Relaxed surfaces of Ni3Ca3Au2 (R-3m)

Miller indices refer to the conventional cell with roughly a = 5.0 Å, c = 20.4 Å. A slab's termination, or an adsorbate's site, needn't be the most stable one. Unless it was free, the lattice is the bulk crystal's, which may come from another functional.

A (0001) slab (8 Au, 12 Ca and 12 Ni atoms), relaxed in r2SCAN:
32
Lattice="5.0499 0 0 0 8.7467 0 0 0 28.704" pbc="T T F"
Ca 0 8.731 7.749
Au 0 2.748 8.839
Au 2.525 7.433 8.774
Ca 0 5.614 9.124
Ca 2.525 1.662 9.347
Ni 2.525 5.841 10.879
Ni 1.232 8.028 10.888
Ni 3.818 8.028 10.888
Ni 1.241 3.663 11.036
Ni 3.809 3.663 11.036
Ni 0 1.48 11.054
Ca 0 5.872 12.435
Ca 2.525 1.429 12.535
Au 0 8.709 13.121
Au 2.525 4.435 13.153
Ca 0 2.944 14.254
Ca 2.525 7.26 14.45
Au 2.525 1.496 15.583
Au 0 5.77 15.552
Ca 0 0.029 16.169
Ca 2.525 4.333 16.269
Ni 1.284 6.541 17.668
Ni 3.766 6.541 17.668
Ni 2.525 8.725 17.65
Ni 1.293 2.176 17.816
Ni 3.757 2.176 17.816
Ni 0 4.363 17.825
Ca 0 8.543 19.357
Ca 2.525 4.591 19.58
Au 0 2.771 19.93
Au 2.525 7.457 19.865
Ca 2.525 1.473 20.955

A (0001) slab (4 Au, 6 Ca and 6 Ni atoms), relaxed in r2SCAN with the first 5 atoms held:
16
Lattice="5.0499 0 0 -2.525 4.3734 0 0 0 27.4536" pbc="T T F"
Ca 2.525 1.458 12.52
Au 0 0 13.102
Ca 0 2.916 14.352
Au 2.525 1.458 15.602
Ca 0 0 16.184
Ca 0 0 7.714
Au 0 2.916 8.741
Ca 2.525 1.458 9.408
Ni 0 1.439 10.894
Ni -1.279 3.654 10.894
Ni 1.279 3.654 10.894
Ni -1.243 2.198 17.704
Ni 1.243 2.198 17.704
Ni 0 4.35 17.704
Ca 0 0 19.608
Au 0 2.916 19.853

A (10-17) slab (20 Au, 30 Ca and 30 Ni atoms), relaxed in r2SCAN:
80
Lattice="10.0999 0 0 -2.525 12.286 0 0 0 27.1975" pbc="T T F"
Ni 7.574 0.056 8.227
Ca 7.575 4.221 8.318
Ca 2.524 4.291 8.334
Au 5.051 9.842 8.537
Ca -2.362 11.602 8.464
Ca 2.36 11.608 8.459
Au 0 9.684 8.681
Ca 2.554 7.801 8.807
Ca 7.549 7.775 8.809
Ni 6.296 1.798 9.048
Ni 8.853 1.802 9.038
Au -0.001 6.031 8.953
Au 5.05 6.02 8.95
Ni 1.323 1.863 9.068
Ni 3.729 1.859 9.077
Ni 0.004 3.669 10.039
Ni 5.046 3.669 10.038
Ca 5.047 11.705 10.929
Au 0.029 1.17 11.12
Au 5.022 1.166 11.133
Ni 1.304 5.493 11.12
Ni 3.748 5.508 11.116
Ni 6.35 5.496 11.109
Ni 8.799 5.483 11.113
Ca 0.002 8.126 11.101
Ca 5.052 8.195 11.056
Ca 0.003 11.651 11.102
Ca 2.526 2.835 11.349
Ca 7.575 2.82 11.325
Au 2.503 9.729 11.301
Au 7.6 9.723 11.294
Ni 2.53 7.326 12.328
Ni 7.573 7.317 12.328
Au 2.53 4.921 13.393
Au 7.57 4.92 13.379
Ca 2.543 11.712 13.536
Ca 7.556 11.727 13.511
Ca 0 2.938 13.599
Ca 5.05 2.938 13.599
Ni -1.262 9.081 13.599
Ni 1.261 9.081 13.61
Ni 3.787 9.081 13.599
Ni 6.314 9.081 13.587
Ca 0.019 6.436 13.687
Ca 5.032 6.451 13.661
Au 2.53 0.956 13.819
Au 7.57 0.956 13.804
Ni 0.002 10.845 14.87
Ni 5.045 10.837 14.87
Ca 7.574 3.042 15.848
Ca 2.525 3.056 15.872
Au -0.025 8.439 15.903
Au 5.072 8.433 15.897
Ni 1.301 0.394 16.085
Ni 3.75 0.38 16.089
Ni 6.351 0.369 16.082
Ni 8.796 0.383 16.077
Au -0.029 4.706 16.078
Au 5.078 4.71 16.064
Ca 7.572 6.511 16.096
Ca 2.523 9.967 16.142
Ca 7.573 10.037 16.096
Ca 2.528 6.457 16.268
Ni -0.004 2.207 17.159
Ni 5.054 2.207 17.159
Ni 6.371 4.017 18.121
Ni 8.777 4.013 18.129
Ni 3.803 4.079 18.15
Ni 1.247 4.075 18.159
Au 2.525 12.142 18.247
Au 7.576 12.132 18.244
Ca 0.026 10.387 18.389
Ca 5.021 10.361 18.391
Au 7.575 8.478 18.516
Ca -0.163 6.561 18.733
Ca 5.215 6.554 18.739
Au 2.524 8.32 18.661
Ca 7.576 1.585 18.864
Ca 2.525 1.655 18.88
Ni 2.526 5.821 18.971

A (01-12) slab (12 Au, 18 Ca and 18 Ni atoms), relaxed in r2SCAN:
48
Lattice="7.4373 0 0 0 10.0999 0 0 0 27.0899" pbc="T T F"
Ca 3.146 0.017 7.6
Ni 5.798 0.015 7.838
Ca 7.163 2.516 8.04
Ca 7.161 7.598 8.029
Au 2.673 2.415 9.319
Au 2.666 7.698 9.277
Ni 5.006 1.274 9.67
Au 7.079 5.056 9.655
Ni 4.952 6.422 9.734
Ni 5.006 8.831 9.654
Au 7.331 0.002 9.799
Ni 4.96 3.674 9.765
Ca 2.545 5.055 10.573
Ca 2.616 0.006 10.974
Ca 0.261 7.553 11.441
Ca 0.234 2.551 11.459
Ni 4.039 2.512 11.629
Ni 4.009 7.589 11.567
Ca 5.426 5.038 12.214
Ca 5.515 0.015 12.253
Au 0.908 5.036 13.203
Au 0.886 0.014 13.34
Ni 3.151 3.787 13.545
Ni 3.12 6.321 13.468
Ni 3.151 8.837 13.545
Ni 3.182 1.254 13.622
Au 5.416 7.561 13.75
Au 5.394 2.539 13.886
Ca 0.787 7.56 14.837
Ca 0.877 2.537 14.876
Ni 2.263 5.063 15.461
Ni 2.293 10.086 15.523
Ca 6.042 0.022 15.649
Ca 6.069 5.024 15.631
Ca 3.686 7.569 16.116
Ca 3.757 2.52 16.517
Ni 1.342 3.901 17.325
Au 6.409 7.573 17.291
Ni 1.351 1.153 17.356
Au 6.66 2.518 17.435
Ni 1.296 6.301 17.42
Ni 1.297 8.844 17.435
Au 3.629 5.16 17.771
Au 3.636 9.977 17.813
Ca 6.576 5.059 19.05
Ca 6.578 10.077 19.061
Ni 0.505 7.56 19.252
Ca 3.157 7.558 19.49

A (10-14) slab (16 Au, 24 Ca and 24 Ni atoms), relaxed in r2SCAN with the first 24 atoms held:
64
Lattice="5.0499 0 0 0 17.9795 0 0 0 28.3341" pbc="T T F"
Ca 0 4.526 12.106
Ca 0 13.515 12.106
Au 2.525 5.914 12.838
Au 2.525 14.904 12.838
Ni 2.525 3.316 13.136
Ca 0 7.811 13.136
Ni 2.525 12.306 13.136
Ca 0 16.801 13.136
Au 2.525 0.719 13.435
Au 2.525 9.708 13.435
Ca 0 2.107 14.167
Ca 0 11.097 14.167
Ni 1.262 4.735 14.801
Ni 3.787 4.735 14.801
Ni 1.262 13.724 14.801
Ni 3.787 13.724 14.801
Ca 2.525 7.362 15.434
Ca 2.525 16.352 15.434
Au 0 8.751 16.166
Au 0 17.74 16.166
Ca 2.525 1.658 16.465
Ni 0 6.153 16.465
Ca 2.525 10.648 16.465
Ni 0 15.143 16.465
Ca 0 14.641 7.449
Ca 2.525 10.649 8.441
Ni 1.317 16.944 8.438
Ni 3.733 16.944 8.438
Ca 2.525 1.6 8.527
Ni 1.289 8.101 8.482
Ni 3.761 8.101 8.482
Au 0 12.149 9.4
Au 0 3.074 9.511
Ca 2.525 5.234 9.454
Ni 0 0.468 9.871
Ni 0 9.575 9.901
Ca 2.525 13.928 9.906
Au 0 6.835 10.243
Au 0 15.784 10.256
Ca 2.525 8.356 10.886
Ca 2.525 17.267 10.895
Ni 1.314 11.001 11.385
Ni 3.736 11.001 11.385
Ni 1.28 1.892 11.45
Ni 3.77 1.892 11.45
Au 0 3.605 16.765
Au 0 12.543 16.822
Ca 2.525 13.99 17.468
Ca 2.525 4.929 17.578
Ni 1.237 7.495 18.018
Ni 3.813 7.495 18.018
Ni 1.201 16.571 18.139
Ni 3.849 16.571 18.139
Ca 0 1.391 18.741
Ni 2.525 9.166 19.027
Ca 0 9.934 19.138
Au 2.525 11.695 19.342
Ni 2.525 0.033 19.491
Au 2.525 2.617 19.548
Ca 0 13.666 19.753
Ca 0 5.26 19.872
Au 2.525 6.773 20.084
Au 2.525 15.485 20.075
Ca 0 16.942 20.943
